Relaxed structures: amorphous Al47Si21Hf19Ti13 oxide

A learned potential made each cell by melting and quenching, and DFT then relaxed it at 0 K.

A cell of the glass, with its volume free (Al16Hf7O62Si7Ti5), relaxed in r2SCAN+rVV10:
97
Lattice="10.496 0 0 0 10.496 0 0 0 10.496" pbc="T T T"
Hf 7.468 6.765 0.407
Si 6.815 1.926 0.559
O 0.608 7.968 0.729
Al 0.022 9.552 0.814
Al 3.168 10.096 0.774
O 9.087 5.663 0.946
O 3.549 1.316 1.002
O 8.134 2.805 0.968
O 3.667 3.751 1.174
O 4.724 9.323 1.238
O 1.451 10.484 1.173
Al 1.567 1.751 1.485
O 1.074 5.513 1.706
O 9.047 9.675 1.739
O 6.039 1.653 1.935
O 10.427 2.389 1.852
Hf 3.142 5.524 1.865
O 6.496 6.787 2.264
O 3.871 7.236 2.513
Hf 4.358 2.409 2.613
Al 5.304 8.385 2.649
Ti 9.106 2.793 2.884
O 2.276 2.097 3.097
O 7.676 4.134 3.066
O 6.742 9.307 3.068
Si 8.169 9.958 3.052
O 4.87 4.366 3.191
Si 0.646 5.839 3.274
O 8.236 1.097 3.437
Ti 6.432 5.299 3.455
O 10.483 7.25 3.73
O 10.31 4.559 3.832
O 2.233 5.845 3.793
O 1.45 9.827 3.769
O 4.206 9.021 4.087
O 4.239 1.136 4.309
Al 3.282 7.353 4.293
O 9.079 9.556 4.406
O 10.123 2.188 4.488
Ti 0.404 8.813 4.738
Hf 2.079 1.025 4.823
O 4.83 6.696 4.849
Al 9.222 0.768 5.067
Si 4.605 10.235 5.108
O 7.174 5.519 5.193
Al 0.216 3.672 5.327
O 1.88 7.778 5.542
O 0.385 0.164 5.844
O 1.738 2.738 5.807
O 6.038 10.09 5.758
O 1.098 5.042 6.225
O 3.363 10.346 6.21
O 9.093 3.734 6.326
O 4.177 4.383 6.273
Si 8.125 5.064 6.422
O 8.427 1.035 6.567
Hf 5.288 5.971 6.567
Al 2.567 4.036 6.691
O 9.198 6.201 6.847
Ti 0.715 6.784 6.815
O 10.084 8.468 6.89
O 6.87 7.532 7.1
Al 6.468 9.255 7.19
O 6.857 4.787 7.436
Al 8.814 2.382 7.539
Al 8.585 7.695 7.711
Ti 10.493 10.348 7.731
O 3.945 6.777 7.856
O 10.4 1.85 8.127
O 7.993 9.495 8.119
O 1.594 10.103 8.12
Al 3.468 10.194 8.136
O 5.215 9.513 8.339
O 2.259 3.746 8.375
O 3.739 1.368 8.509
O 1.1 6.734 8.461
O 7.998 3.097 8.868
Al 6.392 3.956 8.973
Al 0.788 3.069 9.052
O 4.685 4.618 9.06
Si 4.089 6.141 9.339
O 8.942 7.176 9.393
O 10.238 4.339 9.587
O 3.332 9.303 9.736
Si 8.066 9.837 9.736
O 9.713 9.985 9.748
Hf 3.607 2.798 9.758
O 5.749 2.643 10.04
Al 5.107 8.817 10.018
O 5.272 7.011 10.099
O 7.354 0.685 10.183
O 7.088 5.007 10.17
Hf 0.291 6.322 10.332
O 1.645 2.437 10.384
Al 8.671 4.124 10.385
O 2.83 6.04 10.375
O 7.033 8.741 10.392

A cell of the glass, with its volume free (Al18Hf7O65Si8Ti4), relaxed in r2SCAN+rVV10:
102
Lattice="10.6633 0 0 0 10.6633 0 0 0 10.6633" pbc="T T T"
Si 6.736 0.417 0.065
O 3.011 5.87 0.081
O 7 3.509 0.271
Al 4.095 7.274 0.273
Al 9.252 6.348 0.448
Hf 8.981 2.932 0.507
O 5.286 0.469 0.831
O 0.098 1.733 0.903
Al 6.265 5.04 0.911
O 3.322 8.594 1.047
O 7.892 1.064 1.084
Al 1.658 2.513 1.12
O 5.588 6.737 1.088
O 0.211 6.044 1.153
O 8.853 8.014 1.217
Si 9.747 9.376 1.282
O 3.073 1.481 1.395
O 7.797 5.922 1.487
Al 7.055 7.639 1.567
O 0.53 9.027 1.874
O 9.434 4.036 2.133
Al 2.13 8.404 2.229
Al 4.564 1.156 2.345
O 1.713 3.706 2.46
O 9.143 10.107 2.589
O 6.331 4.461 2.786
Al 7.868 0.836 2.931
O 6.254 1.868 2.868
O 1.905 6.797 2.953
O 6.704 8.425 3.011
Al 8.154 4.869 3.08
Hf 0.517 5.249 3.096
O 4.082 2.902 3.339
O 9.217 1.739 3.506
O 4.357 10.583 3.519
Si 5.661 3.189 3.592
O 9.335 6.021 3.743
O 1.987 9.182 3.882
Hf 10.513 9.411 4.079
O 7.225 0.011 4.336
Ti 2.251 3.133 4.263
Si 7.126 9.108 4.403
O 1.957 1.416 4.471
O 0.249 3.546 4.482
O 4.292 6.873 4.455
Si 9.524 2.715 4.71
O 8.299 3.873 4.653
O 8.641 8.515 4.773
O 1.943 5.155 4.879
O 0.276 7.622 4.903
Hf 2.379 7.253 4.956
Hf 3.226 10.587 5.025
O 5.851 3.195 5.21
Al 9.336 6.962 5.224
O 6.712 5.936 5.314
Si 5.507 7.013 5.49
O 6.115 8.538 5.558
O 10.55 10.297 5.761
O 3.242 3.352 5.984
O 9.441 2.054 6.152
O 3.133 8.865 6.177
O 4.312 0.852 6.375
Hf 7.231 4.289 6.42
Al 4.737 2.5 6.477
O 9.184 6.234 6.764
Ti 2.144 4.628 6.879
O 1.788 6.585 6.886
O 4.845 6.858 6.982
Si 10.167 10.026 7.312
O 0.849 3.642 7.495
Al 10.043 2.556 7.713
O 5.83 3.274 7.665
O 8.73 3.887 7.702
O 0.208 8.597 7.719
O 8.653 9.738 7.83
Hf 4.109 8.731 7.98
O 0.112 0.658 8.07
O 6.926 5.619 8.093
O 3.484 4.893 8.219
Si 1.231 7.453 8.172
Ti 8.769 5.662 8.44
Al 5.157 5.883 8.481
O 2.461 8.214 8.872
O 4.39 10.326 9.043
O 0.599 6.32 9.144
O 6.711 1.353 9.435
O 9.682 2.237 9.432
O 4.901 7.428 9.35
Al 8.482 9.03 9.401
Al 5.969 2.956 9.479
O 8.683 7.262 9.561
O 4.19 2.551 9.763
O 1.902 0.767 9.907
Al 0.134 0.875 9.902
Al 3.466 4.231 9.899
O 5.245 4.772 10.003
O 9.244 4.819 10.14
Ti 3.622 0.797 10.234
O 9.829 9.958 10.408
O 1.794 3.761 10.459
Al 1.292 5.503 10.55
O 7.126 9.502 10.453

A cell of the glass, with its volume free (Al16Hf6O62Si8Ti5), relaxed in r2SCAN+rVV10:
97
Lattice="10.3967 0 0 0 10.3967 0 0 0 10.3967" pbc="T T T"
O 8.433 5.4 0.165
O 4.103 9.516 0.255
O 1.223 5.355 0.638
Si 4.705 0.555 0.731
O 6.95 3.123 0.874
O 1.549 7.951 0.94
O 6.687 8.808 0.862
O 9.373 9.123 0.975
O 9.488 2.13 1.265
Al 7.239 4.854 1.276
O 5.874 6.009 1.385
Hf 0.396 3.671 1.503
O 6.073 0.743 1.756
O 3.623 0.77 1.947
O 4.207 7.741 1.92
Ti 2.601 9.431 1.89
O 1.077 10.281 1.927
O 3.545 5.203 2.126
Al 0.97 6.627 2.1
O 2.046 3.04 2.253
Si 4.669 6.315 2.491
Hf 7.97 2.224 2.552
O 4.722 2.99 2.563
O 10.299 5.282 2.619
Al 6.853 9.484 2.597
Al 9.917 9.615 2.669
Si 3.336 3.78 2.821
O 8.313 0.13 2.862
O 7.819 4.318 2.852
O 0.055 7.901 3.079
Ti 5.066 1.395 3.316
O 2.087 6.719 3.553
O 7.259 8.071 3.567
O 9.639 2.944 3.734
O 2.741 9.324 3.739
O 5.364 9.832 3.666
Al 9.235 4.819 3.939
O 5.028 6.169 4.08
O 6.59 2.048 4.226
O 3.236 3.823 4.447
O 0.031 9.82 4.447
Ti 1.43 8.049 4.47
O 8.322 5.982 4.835
O 3.927 1.253 4.921
Si 7.719 7.419 4.935
Ti 4.208 9.689 5.089
O 1.444 2.043 5.321
O 0.163 4.788 5.341
Si 2.943 2.533 5.382
Al 10.357 2.999 5.423
Si 5.345 5.808 5.621
Si 9.469 9.796 5.727
Al 6.876 2.878 5.799
O 8.36 0.547 5.854
O 5.861 4.309 5.876
O 3.289 8.404 5.947
O 8.63 8.383 5.874
O 8.547 3.284 6.083
O 6.389 7.072 6.065
O 1.045 7.349 6.197
O 5.684 9.608 6.259
O 4.176 5.834 6.809
Al 0.312 5.854 6.755
Al 6.977 0.264 6.864
O 3.441 3.022 6.864
O 0.093 9.961 6.96
O 6.432 1.875 7.218
O 0.344 3.16 7.307
Al 6.187 8.235 7.562
Al 9.12 3.767 7.672
Hf 2.859 7.412 7.669
Al 4.432 4.262 7.759
O 9.214 5.529 7.796
O 2.251 0.734 8.011
O 1.557 5.774 8.089
O 7.285 9.526 8.168
Si 1.05 10.096 8.2
O 4.617 8.296 8.324
Hf 1.917 2.637 8.376
O 5.908 4.127 8.655
O 1.586 8.659 8.751
O 8.632 2.75 8.955
O 6.802 7.198 9.024
O 3.213 4.001 9.125
Al 8.445 6.416 9.18
O 9.383 7.907 9.296
Hf 6.609 2.471 9.383
O 0.127 0.095 9.502
O 3.509 6.602 9.622
Al 2.285 5.397 9.694
O 4.912 1.503 9.875
Al 9.58 1.596 9.985
O 0.75 2.731 9.968
Ti 8.014 9.253 10.031
O 7.955 0.678 10.068
Hf 5.069 7.687 10.319
Al 0.322 8.653 10.254

A cell of the glass, with its volume free (Al18Hf7O65Si7Ti5), relaxed in r2SCAN+rVV10:
102
Lattice="10.7251 0 0 0 10.7251 0 0 0 10.7251" pbc="T T T"
Si 6.814 7.772 0.124
O 5.32 2.064 0.533
Al 0.202 5.034 0.55
Si 3.291 5.586 0.513
O 10.173 9.329 0.594
O 6.578 6.275 0.663
O 10.551 6.725 0.81
Ti 1.153 10.524 0.823
O 4.298 4.381 0.914
O 6.851 3.954 1.173
Hf 6.018 0.385 1.259
O 6.494 8.85 1.327
O 2.033 9.164 1.417
O 1.973 1.403 1.688
O 2.901 6.538 1.715
O 0.606 3.934 1.823
Al 5.304 3.239 1.986
O 7.99 0.24 2.126
Al 9.392 9.885 2.059
O 10.564 0.441 2.167
Ti 7.266 5.406 2.228
O 4.261 0.097 2.275
Ti 0.225 2.369 2.56
O 9.081 2.629 2.618
Al 2.179 7.855 2.581
Si 3.236 1.35 2.712
O 6.401 1.929 2.791
O 8.895 5.771 2.825
O 3.918 2.747 2.946
O 8.759 8.481 2.908
Al 6.942 8.459 3.039
Si 7.982 1.588 3.076
O 6.424 6.792 3.385
O 6.131 4.306 3.491
O 0.773 7.581 3.643
Al 9.778 7.079 3.689
O 6.098 9.766 3.787
O 3.107 8.663 3.899
Al 4.305 9.969 4.037
O 2.918 0.679 4.182
O 0.578 2.427 4.302
O 7.804 1.609 4.709
Al 6.542 2.978 4.714
Al 6.107 5.635 4.806
O 0.535 10.076 4.866
Al 1.825 8.387 5.2
O 10.201 5.384 5.334
O 9.319 7.707 5.322
O 4.584 5.063 5.573
O 8.291 9.783 5.645
Hf 1.536 0.965 5.667
O 5.383 2.169 5.704
O 7.139 4.294 5.718
O 2.495 6.781 5.714
O 4.738 10.174 5.74
Al 10.009 9.405 5.875
O 2.124 3.268 6.03
O 6.868 6.704 5.97
Hf 6.651 0.189 6.075
Hf 0.244 3.727 6.176
Al 7.775 8.111 6.447
Si 3.714 6.115 6.485
O 10.59 1.808 6.637
O 0.56 8.116 6.561
O 2.304 9.759 6.59
Ti 10.335 6.572 6.749
Hf 4.002 3.091 6.87
O 3.008 1.333 7.153
Ti 7.642 5.313 7.214
Al 3.859 10.499 7.226
O 4.621 7.156 7.269
O 6.791 9.205 7.416
O 10.254 10.136 7.548
O 7.78 1.192 7.566
O 8.722 6.882 7.569
O 9.041 4.02 7.692
O 3.257 4.972 7.664
O 0.639 5.231 7.659
O 5.433 0.541 7.83
Al 9.536 1.001 7.82
Hf 1.286 9.127 8.37
O 5.136 3.026 8.61
O 6.624 5.39 8.619
Al 1.997 5.682 8.694
O 4.006 9.428 8.665
Al 6.472 1.655 8.831
O 2.373 7.404 8.755
Al 5.842 9.735 8.799
Al 4.191 7.604 8.888
O 10.641 7.874 9.142
O 9.835 1.954 9.248
Si 9.049 3.361 9.253
O 7.465 2.996 9.585
O 5.797 8.149 9.67
O 1.401 10.525 9.766
O 6.539 0.144 10.013
O 4.205 6.111 9.977
Hf 5.832 4.315 10.116
O 9.674 4.438 10.249
O 1.867 5.128 10.407
O 8.336 7.866 10.375
Si 9.942 7.865 10.577

A cell of the glass, with its volume free (Al16Hf7O62Si8Ti4), relaxed in r2SCAN+rVV10:
97
Lattice="10.5238 0 0 0 10.5238 0 0 0 10.5238" pbc="T T T"
O 2.923 9.403 0.026
O 8.687 10.064 0.086
O 0.79 5.549 0.165
O 2.971 3.437 0.362
O 9.571 3.829 0.536
Al 2.505 5.197 0.623
O 6.223 1.618 0.716
O 3.32 6.857 0.679
O 8.27 5.818 0.757
Hf 7.992 7.979 0.763
Si 9.93 0.219 0.88
Si 9.928 5.53 1.089
O 6.286 7.024 1.328
O 2.31 1.046 1.58
O 9.933 7.098 1.758
O 9.713 1.518 1.88
Al 4.645 6.894 1.867
O 0.247 9.81 1.896
Al 2.808 2.692 1.976
Al 6.939 5.386 1.994
Al 9.163 3.206 2.225
O 7.35 3.588 2.155
Al 6.154 2.23 2.364
O 2.582 4.682 2.419
O 5.151 5.264 2.401
O 10.296 4.735 2.494
O 4.435 2.674 2.719
O 8.025 8.574 2.699
Hf 1.002 0.608 3.214
O 3.969 7.705 3.196
O 1.475 2.583 3.272
O 6.889 1.314 3.628
Al 4.396 4.233 3.589
O 7.768 5.716 3.63
Hf 9.124 7.337 3.666
Hf 1.159 4.478 3.929
O 9.233 3.393 4.098
O 0.474 6.32 4.501
O 2.349 0.183 4.616
O 5.85 3.904 4.602
Si 4.248 7.91 4.735
O 10.189 0.794 4.814
O 10.163 8.633 4.847
Ti 7.514 4.266 4.895
O 3.158 4.574 4.865
O 5.41 8.94 5.045
Si 7.047 1.109 5.203
Al 9.737 2.355 5.44
O 2.744 8.302 5.372
O 7.86 10.199 5.502
O 4.597 6.561 5.581
O 8.072 7.395 5.683
O 0.684 3.453 5.752
Ti 0.901 7.516 5.84
Al 6.923 8.726 5.817
O 8.015 2.268 5.91
O 5.64 1.18 5.981
Si 2.399 9.837 5.957
Al 9.735 9.991 5.98
Si 3.596 5.452 6.21
O 0.945 9.5 6.609
O 7.394 4.813 6.66
O 2.159 6.032 6.741
O 2.973 2.352 6.92
Si 1.417 2.719 7.029
O 3.471 10.092 7.092
O 10.367 6.97 7.152
O 0.211 1.637 7.251
O 4.422 4.653 7.318
Hf 4.592 1.061 7.616
Hf 8.317 6.634 7.628
O 6.783 8.575 7.562
O 9.121 10.148 7.761
Al 6.088 4.543 8.008
O 1.385 3.666 8.344
O 9.523 5.101 8.524
O 6.452 6.202 8.544
O 6.402 0.507 8.599
Al 9.947 0.892 8.64
O 5.166 2.844 8.644
Hf 1.005 5.823 8.563
O 4.104 7.789 8.812
Al 5.782 7.785 8.848
Al 7.769 9.514 8.865
Ti 3.274 3.404 9.002
O 8.742 2.03 9.226
O 1.547 7.587 9.225
O 8.678 7.822 9.2
O 3.12 1.446 9.286
O 7.128 3.873 9.345
O 2.924 5.211 9.343
Al 8.866 3.804 9.493
Ti 6.748 1.995 9.621
Si 2.954 7.953 9.912
O 0.453 0.595 10.089
O 6.547 8.806 10.056
Al 2.283 0.449 10.461

A cell of the glass, with its volume free (Al18Hf7O65Si7Ti5), relaxed in r2SCAN+rVV10:
102
Lattice="10.568 0 0 0 10.568 0 0 0 10.568" pbc="T T T"
Si 9.317 0.068 0.178
O 1.149 4.155 0.154
O 9.428 1.699 0.283
Si 3.55 9.614 0.567
Al 2.617 3.411 0.833
Ti 6.907 5.893 0.848
O 4.176 8.175 0.9
O 0.035 10.034 0.915
O 8.021 10.037 0.93
O 6.416 1.758 1.15
O 1.797 6.478 1.122
Hf 0.541 8.213 1.318
O 2.058 1.897 1.452
O 8.421 5.442 1.584
O 6.639 7.595 1.771
O 3.445 10.347 2.024
Al 7.873 8.808 2.145
O 2.874 4.368 2.292
O 5.73 5.234 2.255
O 9.381 7.87 2.318
Si 3.057 1.273 2.529
O 4.425 2.201 2.626
Al 2.11 6.069 2.821
Hf 6.438 1.207 2.968
Al 9.111 6.142 3.03
O 1.617 8.149 3.039
O 0.363 5.762 3.387
Hf 5.617 6.948 3.435
O 8.336 1.702 3.458
Hf 4.553 4.116 3.459
O 7.001 9.715 3.469
O 3.716 6.241 3.623
O 6.411 3.129 3.899
O 8.89 4.407 3.995
O 7.688 6.814 4.017
O 0.525 10.471 4.007
O 2.613 1.324 4.086
Si 8.018 3.078 4.253
Si 1.28 9.079 4.39
O 5.349 0.607 4.776
Al 0.861 1.425 4.779
O 0.657 3.196 4.83
Al 10.512 4.832 4.864
O 5.851 5.474 5.099
O 5.375 8.126 5.123
O 2.71 9.403 5.138
O 3.705 3.869 5.301
O 0.255 8.258 5.296
Ti 6.418 9.639 5.295
O 8.204 2.733 5.843
Hf 3.577 0.458 5.885
O 9.509 5.937 5.896
Al 2.056 3.631 6.006
O 1.305 5.319 6.022
Hf 7.573 6.5 6.021
O 7.746 8.606 6.123
O 1.978 1.794 6.297
Al 4.618 5.064 6.307
O 10.213 0.98 6.425
Al 0.056 7.18 6.588
Si 8.743 1.585 6.838
O 3.627 6.429 6.75
O 5.03 9.739 6.864
O 7.624 0.38 6.966
Al 4.668 7.88 6.99
O 6.105 6.907 7.438
Al 1.044 0.997 7.589
O 4.276 1.59 7.6
O 2.146 10.257 7.633
O 2.628 4.012 7.676
Al 2.118 5.819 7.66
O 1.393 7.554 7.683
O 5.219 4.359 7.826
O 7.767 5.003 7.832
O 9.233 7.526 7.789
Ti 8.287 9.252 7.96
O 8.996 2.367 8.235
Al 3.991 3.179 8.376
Hf 5.57 0.29 8.589
O 0.507 5.381 8.633
O 3.916 8.25 8.608
Al 2.228 8.816 8.555
Al 6.254 5.642 8.724
Al 7.753 3.46 8.885
O 6.839 9.271 8.879
O 1.02 1.966 8.988
O 6.459 2.06 9.046
Ti 9.221 6.009 9.033
O 9.403 10.179 9.132
O 2.647 6.099 9.467
O 9.149 4.247 9.801
O 7.744 6.636 9.84
Ti 10.378 2.877 9.904
O 4.4 0.023 10.141
O 5.309 6.165 10.093
Al 3.966 7.165 10.055
O 4.004 3.147 10.211
O 6.687 4.225 10.167
Si 1.189 5.777 10.223
O 10.449 6.862 10.39
O 2.136 9.106 10.352
Al 5.752 2.785 10.557
